Relaxed surfaces of ThWCoSi2 (Cccm)

Miller indices refer to the conventional cell with roughly a = 9.8 Å, b = 5.9 Å, c = 6.0 Å. A slab's termination, or an adsorbate's site, needn't be the most stable one. Unless it was free, the lattice is the bulk crystal's, which may come from another functional.

A (100) slab (12 Co, 24 Si, 12 Th and 12 W atoms, net moment 9.5 μB), relaxed in r2SCAN:
60
Lattice="5.804 0 0 0 11.5084 0 0 0 31.0828" pbc="T T F"
Th 4.346 0.027 8.198
Th 1.458 8.604 8.198
Si 4.491 8.656 9.006
Si 1.313 11.484 9.006
Si 4.545 2.858 9.326
Si 1.259 5.774 9.326
Co 0.076 1.39 10.433
W 2.809 1.397 10.374
W 2.902 4.316 10.412
W 2.995 7.234 10.374
Co 5.728 7.241 10.433
Co 0 10.07 10.385
W 2.902 10.07 10.374
Co 0 4.316 10.523
Si 4.455 0.003 11.663
Si 1.351 2.876 11.72
Si 4.453 5.755 11.72
Si 1.349 8.628 11.663
Th 4.336 2.873 12.906
Th 1.468 5.758 12.906
Th 4.375 8.635 12.983
Th 1.429 11.505 12.983
Si 1.581 8.637 14.245
Si 4.223 11.502 14.245
Si 1.558 2.87 14.271
Si 4.246 5.762 14.271
Co 2.912 1.439 15.541
W 5.769 1.439 15.541
Co 2.902 4.316 15.526
W 0.035 7.193 15.541
Co 2.892 7.193 15.541
W 0 10.07 15.529
W 0 4.316 15.554
Co 2.902 10.07 15.557
Si 1.558 0.007 16.811
Si 4.223 2.883 16.837
Si 1.581 5.748 16.837
Si 4.246 8.624 16.811
Th 1.429 2.881 18.1
Th 4.375 5.751 18.1
Th 4.336 0.004 18.176
Th 1.468 8.627 18.176
Si 1.351 0.001 19.363
Si 4.455 2.874 19.42
Si 1.349 5.758 19.42
Si 4.453 8.63 19.363
Co 0.076 1.487 20.65
Co 5.728 7.144 20.65
Co 0 10.07 20.56
W 2.809 1.48 20.708
Co 0 4.316 20.698
W 2.902 4.316 20.709
W 2.995 7.152 20.708
W 2.902 10.07 20.671
Si 4.545 0.019 21.757
Si 1.259 8.612 21.757
Si 1.313 2.901 22.076
Si 4.491 5.73 22.076
Th 4.346 2.85 22.884
Th 1.458 5.781 22.884

A (100) slab (6 Co, 12 Si, 6 Th and 6 W atoms, net moment 4.5 μB), relaxed in r2SCAN with the first 10 atoms held:
30
Lattice="5.7542 0 0 0 5.804 0 0 0 29.795" pbc="T T F"
Si 0 1.336 12.964
Si 2.877 4.468 12.964
Co 1.439 0 14.254
Co 4.316 0 14.254
W 1.439 2.902 14.254
W 4.316 2.902 14.254
Si 2.877 1.336 15.543
Si 0 4.468 15.543
Th 0 1.451 16.831
Th 2.877 4.353 16.831
Si 2.877 1.707 8.053
Si 0 4.097 8.053
W 1.439 0 9.052
W 4.316 0 9.052
Co 1.439 2.902 9.243
Co 4.316 2.902 9.243
Si 0 1.514 10.408
Si 2.877 4.29 10.408
Th 2.877 1.441 11.638
Th 0 4.363 11.638
Si 2.877 1.565 18.106
Si 0 4.239 18.106
W 1.439 0 19.4
W 4.316 0 19.4
Co 1.439 2.902 19.392
Co 4.316 2.902 19.392
Si 0 1.588 20.685
Si 2.877 4.216 20.685
Th 2.877 1.463 21.619
Th 0 4.341 21.619

A (311) slab (8 Co, 16 Si, 8 Th and 8 W atoms, net moment 10.8 μB), relaxed in r2SCAN:
40
Lattice="8.1729 0 0 -1.9904 8.0086 0 0 0 24.8248" pbc="T T F"
Si 1.014 4.953 7.945
W 5.174 2.595 8.077
Si 5.219 5.039 8.145
Co 1.021 2.667 8.373
Th 3.098 7.164 8.515
Th -0.911 7.152 8.554
Si 3.058 1.468 8.733
Si 7.22 1.458 8.79
Co 7.189 3.908 9.089
W 3.108 3.988 9.071
W 1.051 5.455 10.425
Co 5.173 5.47 10.467
Si 5.105 7.799 10.727
Si 1.207 7.915 10.859
Th 5.13 2.26 11.083
Th 1.082 2.208 11.163
Si -1.04 4.563 11.387
Si 3.191 4.699 11.464
W -0.926 7.024 11.729
Co 3.163 7.036 11.719
Co 3.09 0.593 13.106
W 7.179 0.605 13.096
Si 3.062 2.93 13.361
Si 7.293 3.067 13.438
Th 1.123 5.37 13.742
Th 5.171 5.421 13.662
Si 3.055 7.723 13.966
Si -0.843 7.839 14.098
Co 1.08 2.159 14.358
W 5.203 2.174 14.4
Co 7.237 3.722 15.735
W 3.145 3.641 15.754
Si -0.967 6.172 16.035
Si 3.195 6.161 16.091
Th 3.156 0.465 16.31
Th 7.164 0.477 16.271
Co 5.232 4.963 16.451
Si 1.034 2.59 16.68
W 1.079 5.034 16.748
Si 5.239 2.676 16.879
